Relaxed surfaces of Fe2CoAl (F-43m)

Miller indices refer to the conventional cell with roughly a = 5.7 Å. A slab's termination, or an adsorbate's site, needn't be the most stable one. Unless it was free, the lattice is the bulk crystal's, which may come from another functional.

A (110) slab (6 Al, 6 Co and 12 Fe atoms, net moment 39.1 μB), relaxed in r2SCAN:
24
Lattice="4.0402 0 0 0 5.7137 0 0 0 24.2405" pbc="T T F"
Fe 0 0.004 6.903
Al 2.02 4.26 6.987
Co 0 2.84 7.14
Fe 2.02 1.462 7.204
Fe 0 4.318 9.043
Al 0 1.404 9.107
Fe 2.02 2.874 9.083
Co 2.02 5.702 9.078
Fe 2.02 1.419 11.117
Co 0 2.861 11.093
Al 2.02 4.29 11.104
Fe 0 5.704 11.111
Co 2.02 0.004 13.148
Al 0 1.433 13.136
Fe 2.02 2.847 13.129
Fe 0 4.276 13.123
Al 2.02 4.261 15.133
Fe 0 0.017 15.157
Fe 2.02 1.462 15.197
Co 0 2.845 15.163
Fe 0 4.319 17.037
Co 2.02 5.697 17.101
Al 0 1.403 17.254
Fe 2.02 2.86 17.337

A (111) slab (8 Al, 8 Co and 16 Fe atoms, net moment 51.5 μB), relaxed in r2SCAN with the first 10 atoms held:
32
Lattice="4.0402 0 0 0 6.9978 0 0 0 27.3353" pbc="T T F"
Co 0 0 12.018
Co 2.02 3.499 12.018
Fe 0 2.333 12.843
Fe 2.02 5.832 12.843
Fe 2.02 1.166 13.668
Fe 0 4.665 13.668
Al 0 0 14.492
Al 2.02 3.499 14.492
Co 0 2.333 15.317
Co 2.02 5.832 15.317
Fe 0 0.014 7.358
Al 2.02 5.532 7.822
Al 0 2.498 7.913
Co 2.02 1.028 8.572
Co 0 4.742 8.755
Fe 2.02 3.461 9.473
Fe 0 0.014 9.665
Fe 2.02 5.807 10.345
Fe 0 2.351 10.354
Al 2.02 1.177 11.143
Al 0 4.653 11.207
Fe 2.02 1.171 16.113
Fe 0 4.65 16.139
Fe 0 0.026 16.96
Fe 2.02 3.458 16.99
Al 2.02 5.792 17.711
Al 0 2.365 17.919
Co 2.02 1.102 18.559
Co 0 4.738 18.748
Fe 0 0.076 19.303
Fe 2.02 3.433 19.306
Fe 2.02 5.872 20.193

A (100) slab (4 Al, 4 Co and 8 Fe atoms, net moment 26.7 μB), relaxed in r2SCAN with the first 8 atoms held:
16
Lattice="4.0402 0 0 0 4.0402 0 0 0 24.139" pbc="T T F"
Co 0 0 9.927
Fe 2.02 2.02 9.927
Fe 2.02 0 11.355
Al 0 2.02 11.355
Fe 0 0 12.784
Co 2.02 2.02 12.784
Al 2.02 0 14.212
Fe 0 2.02 14.212
Fe 0 0 6.873
Co 2.02 2.02 7.148
Al 2.02 0 8.507
Fe 0 2.02 8.466
Co 0 0 15.686
Fe 2.02 2.02 15.694
Fe 2.02 0 16.967
Al 0 2.02 17.035

A (331) slab (16 Al, 16 Co and 32 Fe atoms, net moment 104.9 μB), relaxed in r2SCAN with the first 26 atoms held:
64
Lattice="8.0804 0 0 2.0201 8.8054 0 0 0 24.6265" pbc="T T F"
Co 4.04 3.708 10.347
Co 8.08 3.708 10.347
Fe 2.02 2.317 10.675
Fe 6.06 2.317 10.675
Fe 4.04 0.927 11.002
Fe 8.08 0.927 11.002
Al 4.04 8.342 11.33
Al 8.08 8.342 11.33
Co 2.02 6.952 11.658
Co 6.06 6.952 11.658
Fe 4.04 5.561 11.986
Fe 8.08 5.561 11.986
Fe 2.02 4.171 12.313
Fe 6.06 4.171 12.313
Al 4.04 2.781 12.641
Al 8.08 2.781 12.641
Co 2.02 1.39 12.969
Co 6.06 1.39 12.969
Fe 0 0 13.296
Fe 4.04 0 13.296
Fe 4.04 7.415 13.624
Fe 8.08 7.415 13.624
Al 2.02 6.025 13.952
Al 6.06 6.025 13.952
Co 4.04 4.634 14.279
Co 8.08 4.634 14.279
Fe 2.074 8.667 7.273
Al 4.248 7.36 7.39
Al 7.94 7.413 7.409
Co 2.032 6.15 7.791
Co 6.107 5.911 7.864
Fe 4 4.704 8.162
Fe 8.153 4.716 8.17
Fe 2.058 3.201 8.257
Fe 5.989 3.246 8.256
Al 4.024 1.711 8.648
Al 8.06 1.953 8.698
Co 1.918 0.458 8.975
Co 6.144 0.488 8.991
Fe 6.065 7.927 9.294
Fe 2.013 7.848 9.479
Fe 4.068 6.496 9.704
Fe 8.054 6.494 9.709
Al 2.022 5.091 10.024
Al 6.064 5.063 10.08
Fe 2.018 3.307 14.579
Fe 6.053 3.296 14.624
Fe 3.993 1.875 14.949
Fe 8.114 1.871 14.956
Al 6.055 0.494 15.196
Al 2.017 0.359 15.375
Co 1.959 7.845 15.634
Co 6.138 7.855 15.728
Fe 8.121 6.429 15.775
Fe 4.024 6.497 15.814
Fe 2.01 5.166 16.429
Fe 6.051 5.215 16.427
Al 8.034 3.756 16.636
Co 1.982 2.391 16.738
Al 4.044 3.749 16.651
Co 6.036 2.304 16.822
Fe 8.013 0.945 17.062
Fe 3.989 1.065 17.096
Fe 7.882 8.12 17.423

A (210) slab (16 Al, 16 Co and 32 Fe atoms, net moment 106.6 μB), relaxed in r2SCAN:
64
Lattice="5.7137 0 0 0 12.7763 0 0 0 24.361" pbc="T T F"
Al 1.419 1.969 7.138
Fe 4.267 1.914 7.218
Fe 0.004 12.768 7.598
Fe 2.927 6.747 7.746
Co 2.86 0.063 7.761
Co 0.027 6.566 7.899
Al 1.459 10.807 8.187
Al 4.26 4.56 8.295
Fe 1.442 4.574 8.441
Fe 4.233 10.906 8.356
Fe 5.697 8.827 8.706
Co 2.851 8.881 8.878
Fe 2.86 2.628 8.971
Co 5.695 2.637 8.966
Fe 1.404 0.679 9.612
Al 4.295 0.696 9.633
Fe 4.292 7.052 9.74
Al 1.438 7.084 9.794
Co 0.002 11.521 10.147
Fe 2.839 11.522 10.171
Fe 0.002 5.14 10.28
Co 2.857 5.15 10.301
Fe 1.404 9.595 10.776
Al 4.309 9.585 10.758
Al 1.428 3.204 10.913
Fe 4.281 3.223 10.916
Fe 0 1.293 11.527
Co 2.858 1.277 11.529
Fe 2.875 7.746 11.653
Co 5.703 7.701 11.671
Al 1.423 12.132 12.122
Fe 4.295 12.134 12.113
Fe 1.438 5.753 12.248
Al 4.28 5.754 12.239
Fe 0.018 10.141 12.708
Co 2.846 10.186 12.69
Co 0.001 3.834 12.832
Fe 2.857 3.818 12.834
Fe 1.424 1.888 13.445
Al 4.285 1.907 13.448
Al 1.452 8.302 13.603
Fe 4.261 8.291 13.585
Co 0 12.737 14.06
Fe 2.859 12.747 14.081
Co 2.859 6.365 14.214
Fe 5.696 6.365 14.19
Fe 1.435 10.835 14.621
Al 4.295 10.803 14.567
Al 1.439 4.414 14.728
Fe 4.26 4.431 14.749
Fe 0.004 2.483 15.39
Co 2.838 2.474 15.395
Co 5.707 9.006 15.483
Fe 2.84 9.06 15.655
Fe 4.299 0.537 15.92
Fe 1.377 6.98 16.005
Al 1.403 0.551 16.066
Al 4.316 7.079 16.174
Co 2.883 11.32 16.462
Co 0.003 5.047 16.6
Fe 0.071 11.14 16.615
Fe 2.861 5.119 16.763
Fe 1.41 3.197 17.143
Al 4.276 3.141 17.223
